Relaxed structures: Ag(111) on ZnWO4(010) (wolframite structure)

The metal film is strained to fit the substrate, and the learned potential PET-MAD placed it. DFT then relaxed the substrate's upper half and the film's two nearest planes, with the rest of the film rigid.

The substrate's slab alone (48 O, 12 W and 12 Zn atoms), relaxed in r2SCAN+rVV10:
72
Lattice="-4.9013 0 0 0.1142 -13.9706 0 0 0 30.7717" pbc="T T F"
O -2.002 -12.769 5.503
O -0.241 -10.504 5.5
O -2.04 -8.113 5.503
O -0.279 -5.847 5.5
O -2.078 -3.456 5.503
O -0.317 -1.19 5.5
Zn -3.553 -13.964 6.032
Zn -3.591 -9.308 6.032
Zn -3.629 -4.651 6.032
W -1.123 -11.633 6.558
W -1.161 -6.977 6.558
W -1.199 -2.32 6.558
O -4.516 -12.67 7.081
O -2.633 -10.606 7.081
O -4.554 -8.013 7.081
O -2.671 -5.949 7.081
O -4.592 -3.357 7.081
O -2.709 -1.292 7.081
O -2.045 -12.655 8.256
O -0.21 -10.627 8.253
O -2.083 -7.998 8.256
O -0.248 -5.97 8.253
O -2.121 -3.341 8.256
O -0.286 -1.313 8.253
W -3.578 -11.645 8.725
W -3.616 -6.988 8.725
W -3.654 -2.331 8.725
Zn -1.148 -9.316 9.477
Zn -1.187 -4.659 9.477
Zn -1.225 -0.002 9.477
O -4.322 -12.837 9.826
O -2.84 -10.447 9.826
O -4.36 -8.18 9.826
O -2.878 -5.79 9.826
O -4.398 -3.523 9.826
O -2.916 -1.134 9.826
O -1.871 -12.837 11.219
O -0.389 -10.447 11.219
O -1.909 -8.18 11.219
O -0.427 -5.79 11.219
O -1.947 -3.523 11.219
O -0.465 -1.134 11.219
Zn -3.599 -9.314 11.568
Zn -3.637 -4.657 11.568
Zn -3.675 -0.001 11.568
W -1.13 -11.642 12.32
W -1.168 -6.985 12.32
W -1.206 -2.328 12.32
O -4.498 -12.658 12.79
O -2.663 -10.629 12.789
O -4.536 -8.001 12.79
O -2.701 -5.973 12.789
O -4.574 -3.344 12.79
O -2.739 -1.316 12.789
O -2.073 -12.677 13.964
O -0.19 -10.613 13.963
O -2.111 -8.02 13.964
O -0.228 -5.957 13.963
O -2.149 -3.364 13.964
O -0.266 -1.3 13.963
W -3.583 -11.647 14.486
W -3.621 -6.99 14.486
W -3.659 -2.333 14.486
Zn -1.151 -9.318 15.011
Zn -1.19 -4.661 15.011
Zn -1.228 -0.004 15.011
O -4.463 -12.779 15.541
O -2.702 -10.513 15.54
O -4.501 -8.122 15.541
O -2.74 -5.856 15.54
O -4.539 -3.465 15.541
O -2.778 -1.2 15.54

The strained film alone (40 Ag atoms), relaxed in r2SCAN+rVV10:
40
Lattice="-4.9013 0 0 0.1142 -13.9706 0 0 0 30.7717" pbc="T T F"
Ag -2.404 -13.261 17.734
Ag 0.036 -11.864 17.734
Ag -2.426 -10.467 17.734
Ag 0.013 -9.07 17.734
Ag -2.449 -7.672 17.734
Ag -0.01 -6.275 17.734
Ag -2.472 -4.878 17.734
Ag -0.033 -3.481 17.734
Ag -2.495 -2.084 17.734
Ag -0.056 -0.687 17.734
Ag -4.019 -13.25 20.134
Ag -1.579 -11.853 20.134
Ag -4.041 -10.456 20.134
Ag -1.602 -9.059 20.134
Ag -4.064 -7.662 20.134
Ag -1.625 -6.265 20.134
Ag -4.087 -4.868 20.134
Ag -1.648 -3.471 20.134
Ag -4.11 -2.074 20.134
Ag -1.671 -0.677 20.134
Ag -0.728 -13.233 22.523
Ag -3.19 -11.836 22.523
Ag -0.751 -10.439 22.523
Ag -3.213 -9.042 22.523
Ag -0.774 -7.645 22.523
Ag -3.236 -6.248 22.523
Ag -0.797 -4.85 22.523
Ag -3.259 -3.453 22.523
Ag -0.819 -2.056 22.523
Ag -3.282 -0.659 22.523
Ag -2.362 -13.233 24.876
Ag 0.077 -11.836 24.876
Ag -2.385 -10.439 24.876
Ag 0.054 -9.042 24.876
Ag -2.408 -7.645 24.876
Ag 0.032 -6.247 24.876
Ag -2.43 -4.85 24.876
Ag 0.009 -3.453 24.876
Ag -2.453 -2.056 24.876
Ag -0.014 -0.659 24.876
